Relaxed structures from a DFT study of H on O's site in a stack of amorphous SiO2 between Ru(0001) electrodes with 1.1 more O per nm²

They can include metastable forms and reference structures, such as a clean host or a free molecule. Learned potentials proposed many of the starting structures, and made any amorphous part.

A periodic cell (HO73Ru75Si36), relaxed in r2SCAN:
185
Lattice="9.7515 0 0 0.3751 9.7442 0 0.5397 -0.2174 29.5115" pbc="T T T"
Ru 2.274 1.18 0.01
Ru 4.925 1.85 0.002
Ru 7.548 2.474 0.048
Ru 0.403 3.136 0.01
Ru 3.088 3.777 0.036
Ru 5.701 4.417 0.048
Ru 8.327 5.038 0.003
Ru 1.242 5.728 0.041
Ru 3.784 6.306 0.013
Ru 4.58 8.902 0.044
Ru 9.446 0.477 0.058
Ru 6.455 6.977 0.055
Ru 9.08 7.665 0.061
Ru 1.94 8.343 0.083
Ru 7.206 9.585 0.051
Ru 1.187 0.096 2.105
Ru 3.81 0.731 2.071
Ru 6.439 1.384 2.063
Ru 9.074 2.025 2.093
Ru 1.937 2.685 2.056
Ru 4.565 3.323 2.072
Ru 7.192 3.98 2.085
Ru 9.819 4.622 2.088
Ru 2.697 5.273 2.113
Ru 5.32 5.929 2.079
Ru 7.934 6.578 2.087
Ru 0.784 7.206 2.126
Ru 3.461 7.864 2.114
Ru 6.077 8.521 2.101
Ru 8.704 9.172 2.1
Ru 9.448 0.526 4.234
Ru 2.335 1.177 4.231
Ru 4.956 1.813 4.226
Ru 7.572 2.463 4.239
Ru 0.452 3.116 4.244
Ru 3.076 3.758 4.237
Ru 5.704 4.413 4.237
Ru 8.333 5.061 4.234
Ru 1.2 5.701 4.236
Ru 3.836 6.36 4.238
Ru 6.452 7.005 4.249
Ru 1.95 8.308 4.231
Ru 4.581 8.967 4.233
Ru 7.199 9.616 4.239
Ru 9.08 7.66 4.251
Ru 1.203 0.081 6.369
Ru 3.826 0.731 6.374
Ru 6.448 1.382 6.404
Ru 9.08 2.032 6.377
Ru 1.948 2.679 6.38
Ru 4.579 3.328 6.388
Ru 7.199 3.981 6.378
Ru 9.822 4.628 6.386
Ru 2.701 5.28 6.391
Ru 5.319 5.925 6.385
Ru 7.959 6.559 6.368
Ru 0.844 7.228 6.367
Ru 3.449 7.883 6.377
Ru 6.066 8.528 6.375
Ru 8.711 9.184 6.365
Ru 9.471 0.549 8.424
Ru 2.331 1.176 8.44
Ru 4.946 1.829 8.436
Ru 7.565 2.442 8.432
Ru 0.484 3.101 8.435
Ru 3.066 3.766 8.438
Ru 5.673 4.384 8.436
Ru 1.252 5.713 8.434
Ru 3.814 6.371 8.438
Ru 6.483 7.051 8.433
Ru 9.062 7.696 8.407
Ru 1.969 8.322 8.436
Ru 4.539 8.957 8.437
Ru 7.215 9.635 8.434
Ru 8.313 5.027 8.462
O 7.83 7.793 10.117
O 8.118 5.125 10.474
Si 8.14 6.569 11.144
O 9.607 6.809 11.872
O 6.971 6.696 12.292
O 5.518 8.96 12.596
O 2.675 0.581 12.854
O 4.38 6.545 12.984
Si 5.766 7.396 13.042
O 1.904 5.615 13.19
Si 0.76 6.798 13.174
Si 4.195 0.234 13.413
O 1.551 8.19 13.423
O 4.929 1.603 13.897
Si 3.39 5.619 13.857
Si 2.387 9.382 14.048
O 4.151 4.192 14.11
O 9.482 6.733 14.44
O 6.201 7.437 14.604
O 10.031 2.735 14.735
O 3.902 9.074 14.655
O 7.853 4.514 14.829
Si 4.361 2.781 14.866
O 1.18 0.402 15.22
O 3.083 6.242 15.338
O 2.912 2.36 15.417
Si 8.68 5.844 15.475
Si 1.39 1.951 15.64
Si 8.924 3.539 15.581
O 5.36 2.828 16.18
Si 6.348 7.43 16.174
O 9.699 4.84 16.271
O 7.771 6.718 16.481
O 6.389 8.973 16.722
O 8.398 2.528 16.788
Si 3.52 6.681 16.794
O 5.148 6.626 16.925
O 1.128 2.359 17.212
O 3.096 8.217 17.178
Si 5.673 2.478 17.73
O 2.748 5.806 17.937
Si 9.498 2.656 18.031
Si 5.983 -0.002 18.131
O 4.184 2.495 18.523
O 6.523 3.611 18.476
H 4.039 1.037 18.641
O 4.314 0.028 18.657
O 9.114 4.077 18.728
Si 3.351 8.734 18.672
O 1.836 -0.013 19.103
O 6.997 8.746 19.238
O 9.547 1.589 19.254
Si 7.635 4.43 19.335
O 7.216 5.996 19.277
Si 2.86 6.066 19.549
O 3.717 7.486 19.633
Si 1.152 1.125 20.036
Si 3.636 3.107 19.976
O 3.552 4.71 20.064
Si 7.48 7.404 20.061
O 2.189 2.388 20.163
O 9.075 7.524 20.225
O 1.579 6.367 20.459
O 7.666 3.847 20.829
O 4.778 2.708 21.03
Si 10.033 6.815 21.329
O 0.796 0.4 21.393
O 6.766 7.288 21.499
O 9.397 5.472 21.954
Si 8.482 4.151 22.195
O 3.578 1.011 22.415
O 10.21 7.904 22.506
Si 4.615 2.249 22.581
O 9.382 2.884 22.662
Si 1.231 9.312 22.786
Si 6.661 7.897 23.013
O 7.71 9.162 23.048
O 5.954 1.639 23.211
O 5.168 8.484 23.161
O 2.653 8.72 23.233
O 7.351 4.382 23.296
O 4.069 3.497 23.439
Si 4.003 9.531 23.494
O 0.492 0.695 23.891
Si 6.907 0.634 24.061
Si 9.477 2.119 24.119
O 6.909 6.764 24.132
O 8.031 1.621 24.627
Si 7.032 5.217 24.644
O 3.744 0.561 24.892
Si 4.145 4.138 24.946
O 3.224 5.436 25.07
O 10.072 3.158 25.194
O 5.668 4.598 25.243
O 6.615 9.524 25.233
O 8.206 5.004 25.705
O 3.583 2.986 25.958
O 0.9 5.619 26.131
Si 9.616 4.375 26.242
Si 3.782 1.424 26.271
O 2.682 7.705 26.275
Si 2.44 6.084 26.36
Si 6.307 9.534 26.833
O 5.252 1.302 26.995
O 2.69 0.6 27.158
O 5.015 8.557 27.189
Si 3.307 8.66 27.482
O 7.673 9.229 27.548
O 9.488 3.766 27.721
O 3.001 5.479 27.753

A periodic cell (HO73Ru75Si36), relaxed in r2SCAN:
185
Lattice="9.7515 0 0 0.3751 9.7442 0 0.5397 -0.2174 29.5115" pbc="T T T"
Ru 9.425 0.505 0.048
Ru 7.525 2.504 0.042
Ru 0.379 3.165 0.001
Ru 3.062 3.813 0.022
Ru 5.683 4.45 0.039
Ru 1.221 5.759 0.027
Ru 3.761 6.337 0.002
Ru 6.435 7.006 0.046
Ru 4.562 8.935 0.031
Ru 7.184 9.618 0.043
Ru 9.058 7.697 0.05
Ru 1.924 8.373 0.06
Ru 1.916 2.713 2.045
Ru 1.164 0.125 2.091
Ru 3.785 0.761 2.059
Ru 6.413 1.414 2.055
Ru 9.051 2.055 2.085
Ru 4.54 3.354 2.061
Ru 7.168 4.011 2.076
Ru 9.798 4.654 2.08
Ru 2.671 5.304 2.104
Ru 5.296 5.96 2.071
Ru 7.91 6.607 2.077
Ru 0.762 7.238 2.113
Ru 3.436 7.896 2.1
Ru 6.054 8.551 2.093
Ru 8.68 9.202 2.092
Ru 9.421 0.555 4.227
Ru 2.307 1.207 4.221
Ru 4.929 1.845 4.216
Ru 7.546 2.495 4.232
Ru 0.426 3.147 4.236
Ru 3.049 3.79 4.228
Ru 5.678 4.443 4.229
Ru 8.307 5.093 4.229
Ru 1.173 5.735 4.231
Ru 3.809 6.391 4.229
Ru 6.427 7.036 4.243
Ru 9.053 7.691 4.245
Ru 1.922 8.337 4.225
Ru 4.553 8.998 4.224
Ru 7.172 9.646 4.233
Ru 1.173 0.112 6.363
Ru 3.796 0.761 6.365
Ru 6.419 1.414 6.396
Ru 9.051 2.062 6.37
Ru 1.919 2.71 6.372
Ru 4.55 3.36 6.378
Ru 7.171 4.015 6.374
Ru 9.79 4.66 6.382
Ru 2.672 5.313 6.384
Ru 5.289 5.955 6.377
Ru 7.928 6.591 6.372
Ru 0.806 7.262 6.372
Ru 3.419 7.914 6.368
Ru 6.036 8.557 6.369
Ru 8.681 9.211 6.367
Ru 9.441 0.576 8.42
Ru 2.3 1.207 8.432
Ru 4.917 1.861 8.428
Ru 7.534 2.473 8.426
Ru 0.455 3.129 8.428
Ru 3.036 3.799 8.43
Ru 5.642 4.416 8.428
Ru 1.223 5.743 8.428
Ru 3.783 6.403 8.431
Ru 6.449 7.08 8.438
Ru 9.021 7.723 8.427
Ru 1.938 8.355 8.432
Ru 4.508 8.99 8.428
Ru 7.175 9.672 8.426
Ru 8.289 5.057 8.472
O 7.715 7.77 10.156
O 8.183 5.139 10.506
Si 8.082 6.571 11.188
O 9.521 6.95 11.935
O 6.921 6.557 12.379
O 5.682 8.827 12.857
O 2.81 0.483 12.994
O 4.244 6.533 12.998
O 1.759 5.623 13.224
Si 0.676 6.857 13.228
Si 5.718 7.214 13.175
Si 4.327 0.145 13.576
O 1.566 8.168 13.565
O 3.951 4.055 13.792
Si 3.265 5.53 13.808
O 5.066 1.549 13.98
Si 2.507 9.287 14.188
O 9.376 6.75 14.49
O 8.077 4.251 14.629
O 0.531 2.531 14.681
Si 4.4 2.827 14.741
O 5.982 6.924 14.777
O 4.02 8.965 14.784
O 1.369 0.273 15.422
Si 8.752 5.596 15.374
O 3.081 5.93 15.414
O 3.103 2.27 15.491
Si 9.141 3.334 15.467
Si 1.59 1.845 15.722
O 5.385 3.38 15.938
O 9.887 4.689 16.103
Si 6.292 6.824 16.317
O 7.712 6.123 16.5
O 8.585 2.428 16.72
Si 3.383 6.351 16.909
O 5.078 5.752 17.085
O 6.261 8.22 17.052
O 1.297 2.368 17.233
O 3.404 7.933 17.158
Si 5.355 3.982 17.422
H 6.673 0.775 17.785
Si 9.623 2.6 17.999
O 2.548 5.718 18.132
O 6.702 3.866 18.25
Si 6.323 9.337 18.234
O 4.183 3.364 18.319
O 4.408 -0.036 18.577
Si 3.548 8.675 18.618
O 9.256 4.041 18.672
O 2.25 9.536 18.959
O 9.678 1.52 19.202
Si 7.81 4.486 19.277
O 7.403 6.049 19.304
O 6.955 8.665 19.538
O 3.824 7.411 19.631
Si 2.836 6.104 19.733
Si 1.316 0.999 19.899
O 2.378 2.25 19.948
Si 3.683 3.213 19.885
Si 7.551 7.362 20.253
O 3.405 4.744 20.353
O 9.123 7.608 20.399
O 1.638 6.568 20.655
O 7.781 3.886 20.767
O 4.855 2.719 20.881
O 0.967 0.352 21.312
Si 10.067 6.904 21.503
O 6.856 7.079 21.674
O 9.448 5.517 22.043
Si 8.521 4.19 22.187
O 3.716 0.99 22.336
Si 4.728 2.253 22.448
O 9.428 2.934 22.652
O 10.228 7.987 22.678
Si 1.343 9.361 22.761
O 6.08 1.651 23.085
Si 6.717 7.836 23.116
O 7.753 9.108 23.068
O 5.235 8.448 23.191
O 2.75 8.729 23.187
O 7.36 4.415 23.261
O 4.166 3.472 23.356
Si 4.095 9.54 23.446
O 0.643 0.781 23.829
Si 6.971 0.644 24.006
Si 9.557 2.146 24.088
O 6.94 6.756 24.291
O 8.123 1.597 24.574
Si 7.061 5.173 24.665
O 3.791 0.576 24.843
Si 4.178 4.105 24.872
O 3.273 5.418 25.029
O 6.27 -0.135 25.214
O 10.145 3.146 25.2
O 5.7 4.524 25.236
O 8.242 4.919 25.708
O 3.56 2.981 25.881
O 0.945 5.604 26.117
Si 3.777 1.429 26.222
Si 9.673 4.351 26.241
Si 2.493 6.059 26.331
O 2.728 7.681 26.259
Si 5.942 -0.157 26.808
O 5.231 1.338 26.99
O 2.685 0.597 27.104
O 5.039 8.589 27.17
Si 3.325 8.669 27.452
O 7.675 9.289 27.543
O 9.536 3.763 27.731
O 3.034 5.464 27.743
Ru 2.79 0.989 29.506
Ru 5.44 1.662 29.501
Ru 8.848 4.852 29.505

A periodic cell (HO73Ru75Si36, net moment 1 μB), relaxed in r2SCAN:
185
Lattice="9.7515 0 0 0.3751 9.7442 0 0.5397 -0.2174 29.5115" pbc="T T T"
Ru 9.43 0.468 0.025
Ru 7.542 2.483 0.006
Ru 5.687 4.417 0.012
Ru 1.223 5.724 0.014
Ru 6.442 6.978 0.025
Ru 9.067 7.661 0.032
Ru 4.562 8.895 0.019
Ru 7.188 9.581 0.028
Ru 1.926 8.336 0.063
Ru 3.795 0.733 2.033
Ru 6.421 1.387 2.024
Ru 1.927 2.683 2.017
Ru 4.549 3.322 2.029
Ru 5.307 5.927 2.046
Ru 1.172 0.097 2.073
Ru 9.06 2.024 2.059
Ru 7.175 3.98 2.052
Ru 9.804 4.62 2.058
Ru 2.682 5.27 2.082
Ru 7.919 6.578 2.059
Ru 0.767 7.205 2.097
Ru 3.446 7.863 2.085
Ru 6.066 8.521 2.073
Ru 8.689 9.173 2.071
Ru 9.435 0.529 4.202
Ru 2.323 1.18 4.197
Ru 4.943 1.817 4.19
Ru 7.558 2.465 4.207
Ru 0.44 3.118 4.212
Ru 3.064 3.759 4.203
Ru 5.688 4.414 4.206
Ru 8.318 5.064 4.203
Ru 1.187 5.703 4.205
Ru 3.823 6.361 4.207
Ru 6.438 7.008 4.221
Ru 9.065 7.662 4.222
Ru 1.936 8.312 4.2
Ru 4.568 8.972 4.201
Ru 7.184 9.621 4.21
Ru 1.191 0.085 6.337
Ru 3.815 0.737 6.346
Ru 9.066 2.038 6.348
Ru 1.935 2.685 6.348
Ru 7.947 6.56 6.342
Ru 0.835 7.231 6.334
Ru 3.437 7.887 6.348
Ru 8.698 9.191 6.335
Ru 6.435 1.388 6.375
Ru 4.566 3.33 6.361
Ru 7.189 3.986 6.354
Ru 9.807 4.633 6.358
Ru 2.689 5.283 6.363
Ru 5.306 5.928 6.356
Ru 6.055 8.534 6.35
Ru 9.461 0.556 8.39
Ru 2.318 1.183 8.407
Ru 4.933 1.836 8.405
Ru 7.56 2.451 8.404
Ru 0.465 3.11 8.405
Ru 3.056 3.77 8.406
Ru 5.659 4.39 8.408
Ru 1.236 5.72 8.405
Ru 3.801 6.374 8.405
Ru 6.472 7.063 8.402
Ru 9.053 7.708 8.37
Ru 1.956 8.328 8.403
Ru 4.524 8.964 8.408
Ru 7.213 9.629 8.415
Ru 8.298 5.046 8.452
O 7.828 7.873 10.051
O 8.06 5.253 10.426
Si 8.105 6.683 11.161
O 9.572 6.887 11.864
O 6.896 6.852 12.232
O 5.425 9.126 12.425
O 2.639 0.761 12.729
O 2 5.871 13.13
Si 5.819 7.671 13.091
Si 0.776 6.951 13.158
Si 4.153 0.407 13.308
O 4.489 6.775 13.311
O 1.468 8.406 13.291
O 4.933 1.747 13.78
O 4.102 4.292 13.861
Si 3.409 5.756 13.946
Si 2.342 9.57 13.935
O 9.579 6.79 14.451
O 6.526 8.068 14.49
O 3.852 9.246 14.536
Si 4.357 2.95 14.723
O 10.088 2.986 14.738
O 7.896 4.665 14.88
O 1.138 0.58 15.097
O 2.927 2.498 15.294
Si 8.732 5.983 15.533
O 3.006 6.07 15.499
Si 1.417 2.102 15.583
Si 8.947 3.67 15.657
O 5.332 3.184 16
Si 6.48 7.808 16.087
O 9.659 4.972 16.418
O 7.854 6.98 16.425
O 8.477 2.53 16.739
O 6.533 9.231 16.88
Si 3.395 6.265 17.05
O 1.204 2.384 17.177
O 3.681 7.85 17.293
O 4.684 5.324 17.384
Si 5.186 3.785 17.502
Si 9.549 2.485 18.001
O 2.273 5.894 18.195
O 4.118 2.895 18.34
O 6.57 3.714 18.326
Si 6.007 -0.113 18.447
H 6.576 1.204 18.681
O 9.175 3.825 18.839
Si 3.639 8.532 18.772
O 4.45 -0.137 18.91
O 2.273 9.347 19.009
O 9.637 1.279 19.083
Si 7.694 4.317 19.312
O 7.432 5.901 19.282
O 7.096 8.514 19.352
Si 2.729 6.001 19.774
O 3.777 7.267 19.809
Si 1.238 0.798 19.875
Si 3.569 3.001 19.858
O 2.245 2.076 20.021
O 3.301 4.561 20.198
Si 7.581 7.24 20.16
O 9.146 7.453 20.436
O 7.615 3.791 20.844
O 4.739 2.604 20.923
O 1.642 6.354 20.891
O 0.837 0.186 21.309
Si 10.019 6.761 21.593
O 6.797 7.044 21.573
Si 8.411 4.079 22.216
O 9.314 5.42 22.159
O 3.584 0.941 22.432
Si 4.633 2.175 22.471
O 9.343 2.823 22.656
O 10.142 7.866 22.768
Si 1.257 9.242 22.771
Si 6.655 7.754 23.019
O 7.685 9.034 23.037
O 5.972 1.557 23.132
O 5.178 8.38 23.175
O 2.671 8.629 23.233
O 7.282 4.245 23.348
O 4.125 3.416 23.394
Si 4.017 9.44 23.463
O 0.583 0.687 23.841
Si 6.905 0.547 23.987
Si 9.481 2.043 24.079
O 6.882 6.672 24.209
O 8.054 1.486 24.589
Si 6.997 5.117 24.669
O 3.742 0.421 24.91
Si 4.141 4.04 24.891
O 3.194 5.326 25.055
O 10.04 3.065 25.21
O 6.609 9.499 25.218
O 5.633 4.514 25.304
O 8.173 4.909 25.749
O 3.545 2.898 25.911
Si 3.761 1.345 26.225
Si 9.585 4.27 26.238
O 0.893 5.504 26.204
Si 2.44 5.972 26.346
O 2.682 7.597 26.289
Si 6.298 9.497 26.792
O 5.217 1.249 27.014
O 2.679 0.536 27.162
O 5.018 8.507 27.21
Si 3.304 8.595 27.445
O 7.647 9.188 27.551
O 9.441 3.668 27.745
O 3.023 5.394 27.765
Ru 2.796 0.946 29.483
Ru 5.442 1.623 29.465
Ru 0.918 2.914 29.49
Ru 3.604 3.572 29.501
Ru 8.851 4.818 29.488
Ru 4.302 6.089 29.498

A periodic cell (HO73Ru75Si36, net moment 1 μB), relaxed in r2SCAN:
185
Lattice="9.7515 0 0 0.3751 9.7442 0 0.5397 -0.2174 29.5115" pbc="T T T"
Ru 9.441 0.467 0.034
Ru 7.554 2.481 0.019
Ru 3.075 3.789 0.004
Ru 5.7 4.416 0.023
Ru 1.235 5.725 0.028
Ru 3.774 6.309 -0.001
Ru 6.453 6.976 0.035
Ru 9.078 7.66 0.042
Ru 4.573 8.895 0.026
Ru 7.199 9.581 0.033
Ru 1.938 8.337 0.073
Ru 3.807 0.731 2.043
Ru 6.432 1.384 2.033
Ru 1.939 2.682 2.031
Ru 4.561 3.321 2.042
Ru 1.183 0.096 2.083
Ru 9.071 2.022 2.07
Ru 7.186 3.978 2.063
Ru 9.816 4.619 2.071
Ru 2.694 5.268 2.094
Ru 5.319 5.925 2.058
Ru 7.93 6.578 2.07
Ru 0.779 7.204 2.108
Ru 3.457 7.862 2.094
Ru 6.077 8.52 2.081
Ru 8.7 9.172 2.08
Ru 9.446 0.526 4.212
Ru 2.334 1.177 4.207
Ru 4.954 1.814 4.2
Ru 7.569 2.462 4.216
Ru 0.451 3.114 4.222
Ru 3.075 3.756 4.214
Ru 5.699 4.411 4.216
Ru 8.329 5.061 4.213
Ru 1.198 5.701 4.216
Ru 3.834 6.359 4.216
Ru 6.448 7.005 4.229
Ru 9.077 7.66 4.232
Ru 1.947 8.309 4.211
Ru 4.578 8.969 4.21
Ru 7.195 9.617 4.219
Ru 1.201 0.081 6.348
Ru 7.956 6.557 6.348
Ru 0.845 7.227 6.345
Ru 8.708 9.187 6.344
Ru 3.825 0.733 6.356
Ru 6.445 1.384 6.384
Ru 9.077 2.034 6.357
Ru 1.945 2.681 6.359
Ru 4.576 3.326 6.371
Ru 7.198 3.981 6.361
Ru 9.818 4.629 6.366
Ru 2.699 5.28 6.373
Ru 5.314 5.923 6.362
Ru 3.447 7.883 6.357
Ru 6.064 8.53 6.356
Ru 9.471 0.551 8.401
Ru 2.328 1.177 8.417
Ru 4.944 1.832 8.414
Ru 7.568 2.446 8.413
Ru 0.477 3.106 8.415
Ru 3.066 3.766 8.415
Ru 5.671 4.385 8.416
Ru 8.308 5.04 8.45
Ru 1.246 5.715 8.415
Ru 3.812 6.37 8.414
Ru 6.48 7.059 8.406
Ru 9.061 7.702 8.378
Ru 1.965 8.324 8.413
Ru 4.534 8.961 8.416
Ru 7.219 9.624 8.422
O 7.798 7.856 10.046
O 8.058 5.229 10.421
Si 8.09 6.663 11.146
O 9.56 6.899 11.826
O 6.898 6.806 12.233
O 5.508 9.088 12.524
O 2.66 0.671 12.766
O 4.372 6.704 13.027
O 1.891 5.757 13.105
Si 0.728 6.906 13.144
Si 5.754 7.552 13.066
O 1.502 8.313 13.317
Si 4.178 0.357 13.358
O 4.911 1.73 13.809
Si 3.351 5.745 13.84
O 4.063 4.29 13.935
Si 2.368 9.476 13.973
O 9.464 6.799 14.4
O 6.293 7.671 14.576
O 3.886 9.166 14.568
O 10.044 2.811 14.671
Si 4.317 2.92 14.762
O 7.881 4.56 14.769
O 1.159 0.468 15.142
O 2.883 2.441 15.292
O 3.02 6.302 15.334
Si 8.688 5.88 15.448
Si 1.385 2.011 15.587
Si 8.934 3.577 15.551
O 5.292 3.095 16.05
O 9.705 4.886 16.242
Si 6.392 7.546 16.167
O 7.76 6.724 16.446
O 8.431 2.537 16.712
O 5.146 6.719 16.793
Si 3.513 6.767 16.787
O 6.522 9 16.847
O 1.144 2.364 17.163
O 3.122 8.292 17.18
Si 5.186 3.715 17.569
O 2.787 5.864 17.943
Si 9.496 2.594 17.978
O 4.008 2.939 18.399
O 6.547 3.483 18.45
Si 6.34 9.548 18.365
O 4.393 0.072 18.648
H 6.734 1.022 18.552
O 9.12 3.997 18.721
Si 3.49 8.846 18.665
O 1.868 -0.045 19.149
O 9.558 1.515 19.189
Si 7.639 4.26 19.352
O 7.17 5.799 19.385
O 6.753 8.402 19.415
Si 2.877 6.162 19.557
O 3.772 7.535 19.622
Si 3.537 3.195 19.924
Si 1.163 1.104 20.007
O 2.13 2.413 20.181
O 3.438 4.795 20.203
Si 7.388 7.176 20.194
O 8.966 7.44 20.298
O 1.564 6.514 20.413
O 7.739 3.687 20.863
O 4.703 2.718 20.956
Si 10.027 6.799 21.323
O 0.767 0.418 21.401
O 6.765 7.01 21.684
O 9.486 5.403 21.951
Si 8.555 4.098 22.192
O 3.604 0.952 22.406
Si 4.623 2.21 22.477
O 10.189 7.88 22.522
O 9.465 2.863 22.724
Si 1.23 9.28 22.746
O 5.976 1.596 23.111
Si 6.651 7.777 23.1
O 7.687 9.056 23.075
O 5.169 8.402 23.242
O 2.653 8.678 23.204
O 7.437 4.377 23.313
O 4.098 3.418 23.429
Si 4.004 9.474 23.468
O 0.507 0.616 23.92
Si 6.9 0.597 23.99
Si 9.501 2.037 24.126
O 6.897 6.718 24.308
O 8.026 1.569 24.584
Si 7.069 5.141 24.677
O 3.717 0.487 24.903
Si 4.186 4.055 24.915
O 3.287 5.372 25.09
O 6.222 -0.179 25.228
O 10.083 3.019 25.281
O 5.712 4.468 25.258
O 8.227 4.904 25.77
O 3.573 2.94 25.956
Si 3.761 1.377 26.244
O 0.951 5.481 26.2
Si 9.632 4.259 26.265
O 2.687 7.617 26.304
Si 2.483 5.988 26.363
Si 6.301 9.525 26.804
O 5.214 1.27 27.041
O 2.683 0.556 27.174
O 5.023 8.527 27.208
Si 3.313 8.617 27.457
O 7.654 9.207 27.552
O 9.476 3.677 27.777
O 3.054 5.416 27.788
Ru 2.805 0.948 29.496
Ru 5.451 1.623 29.476
Ru 0.93 2.914 29.504
Ru 8.863 4.819 29.504

A periodic cell (HO73Ru75Si36), relaxed in r2SCAN:
185
Lattice="9.7515 0 0 0.3751 9.7442 0 0.5397 -0.2174 29.5115" pbc="T T T"
Ru 2.263 1.198 0.002
Ru 7.539 2.495 0.047
Ru 0.393 3.157 0.004
Ru 3.076 3.805 0.029
Ru 5.696 4.442 0.044
Ru 1.234 5.751 0.033
Ru 3.775 6.33 0.007
Ru 4.576 8.926 0.036
Ru 7.197 9.61 0.048
Ru 9.438 0.497 0.054
Ru 6.448 6.997 0.051
Ru 9.071 7.688 0.056
Ru 1.937 8.365 0.07
Ru 1.177 0.116 2.097
Ru 3.799 0.752 2.065
Ru 6.427 1.406 2.06
Ru 9.064 2.046 2.09
Ru 1.929 2.706 2.051
Ru 4.554 3.347 2.067
Ru 7.182 4.002 2.08
Ru 9.811 4.645 2.084
Ru 2.684 5.295 2.109
Ru 5.31 5.951 2.076
Ru 7.924 6.598 2.081
Ru 0.775 7.229 2.12
Ru 3.45 7.887 2.106
Ru 6.068 8.543 2.098
Ru 8.693 9.192 2.097
Ru 9.434 0.546 4.232
Ru 2.321 1.198 4.227
Ru 4.942 1.835 4.221
Ru 7.559 2.486 4.237
Ru 0.439 3.138 4.242
Ru 3.063 3.78 4.233
Ru 5.692 4.434 4.234
Ru 8.32 5.084 4.234
Ru 1.186 5.725 4.236
Ru 3.822 6.382 4.234
Ru 6.44 7.026 4.247
Ru 9.066 7.682 4.25
Ru 1.935 8.328 4.231
Ru 4.566 8.989 4.23
Ru 7.186 9.637 4.238
Ru 1.187 0.102 6.368
Ru 3.809 0.752 6.37
Ru 6.433 1.405 6.401
Ru 9.064 2.052 6.375
Ru 1.932 2.701 6.377
Ru 4.564 3.35 6.383
Ru 7.184 4.005 6.379
Ru 9.803 4.65 6.387
Ru 2.685 5.303 6.39
Ru 5.303 5.945 6.38
Ru 7.941 6.581 6.375
Ru 0.819 7.252 6.376
Ru 3.433 7.904 6.373
Ru 6.049 8.548 6.373
Ru 8.694 9.201 6.371
Ru 9.453 0.567 8.425
Ru 2.315 1.197 8.437
Ru 4.929 1.851 8.433
Ru 7.549 2.464 8.431
Ru 0.467 3.12 8.433
Ru 3.051 3.789 8.435
Ru 5.655 4.408 8.433
Ru 1.236 5.733 8.434
Ru 3.797 6.392 8.436
Ru 6.462 7.07 8.44
Ru 9.034 7.714 8.429
Ru 1.952 8.345 8.437
Ru 4.521 8.981 8.433
Ru 7.19 9.662 8.431
Ru 8.303 5.049 8.477
O 7.717 7.771 10.153
O 8.193 5.138 10.511
Si 8.076 6.571 11.187
O 9.507 6.961 11.945
O 6.898 6.553 12.362
O 5.654 8.816 12.865
O 2.762 0.428 13.024
O 4.214 6.531 12.983
O 1.743 5.583 13.198
Si 0.65 6.806 13.242
Si 5.694 7.2 13.164
Si 4.291 0.12 13.594
O 1.531 8.107 13.65
O 3.96 4.051 13.77
Si 3.249 5.513 13.789
O 5.017 1.53 13.998
Si 2.484 9.236 14.234
O 9.332 6.629 14.476
O 0.393 2.421 14.703
Si 4.351 2.82 14.739
O 7.965 4.155 14.681
O 5.96 6.885 14.759
O 4.009 8.936 14.813
O 3.009 2.302 15.433
Si 8.682 5.507 15.38
O 3.044 5.902 15.397
O 1.361 0.233 15.471
Si 9.03 3.236 15.51
Si 1.525 1.818 15.719
O 5.307 3.362 15.961
O 9.798 4.587 16.122
Si 6.256 6.8 16.304
O 7.667 6.084 16.5
O 8.512 2.334 16.8
Si 3.343 6.328 16.893
O 6.258 8.204 17.023
O 5.035 5.743 17.076
O 3.355 7.906 17.148
O 1.252 2.376 17.221
Si 5.305 3.973 17.441
H 6.795 1.2 17.476
O 5.933 0.983 17.854
Si 9.606 2.569 18.039
O 2.509 5.698 18.117
O 6.674 3.894 18.235
Si 5.921 9.214 18.27
O 4.134 3.429 18.377
Si 3.709 8.659 18.582
O 9.216 4.001 18.706
O 2.181 -0.018 18.903
O 9.736 1.463 19.209
Si 7.769 4.495 19.283
O 7.393 6.068 19.314
O 6.747 8.664 19.54
O 3.773 7.403 19.648
Si 2.753 6.13 19.709
Si 1.411 1.023 19.891
Si 3.654 3.3 19.947
O 2.343 2.355 20.026
Si 7.439 7.4 20.254
O 3.339 4.817 20.413
O 8.991 7.746 20.424
O 1.485 6.616 20.518
O 7.708 3.896 20.772
O 4.827 2.78 20.925
O 1.072 0.261 21.244
Si 9.974 6.972 21.447
O 6.771 7.08 21.683
O 9.358 5.581 21.984
Si 8.473 4.23 22.172
O 3.721 0.99 22.349
Si 4.719 2.265 22.477
O 9.417 2.997 22.627
O 10.233 8.004 22.649
Si 1.367 9.362 22.733
O 6.083 1.663 23.085
Si 6.69 7.836 23.13
O 7.733 9.102 23.064
O 5.217 8.456 23.249
O 7.333 4.429 23.272
O 2.743 8.739 23.251
O 4.154 3.464 23.407
Si 4.088 9.558 23.483
O 0.65 0.832 23.735
Si 6.977 0.65 23.997
Si 9.559 2.182 24.046
O 6.937 6.764 24.308
O 8.142 1.6 24.542
Si 7.056 5.182 24.683
O 3.795 0.623 24.863
Si 4.178 4.115 24.913
O 3.277 5.432 25.047
O 6.281 -0.104 25.223
O 10.15 3.161 25.176
O 5.701 4.533 25.27
O 8.247 4.923 25.711
O 3.564 3.005 25.94
O 0.946 5.611 26.125
Si 9.68 4.351 26.238
Si 3.786 1.449 26.257
Si 2.491 6.072 26.343
O 2.729 7.693 26.273
Si 5.955 -0.148 26.815
O 5.244 1.346 27.017
O 2.696 0.602 27.128
O 5.05 8.595 27.166
Si 3.34 8.671 27.464
O 7.688 9.29 27.547
O 9.551 3.754 27.725
O 3.033 5.473 27.752
Ru 5.453 1.654 29.506
Ru 8.863 4.843 29.507
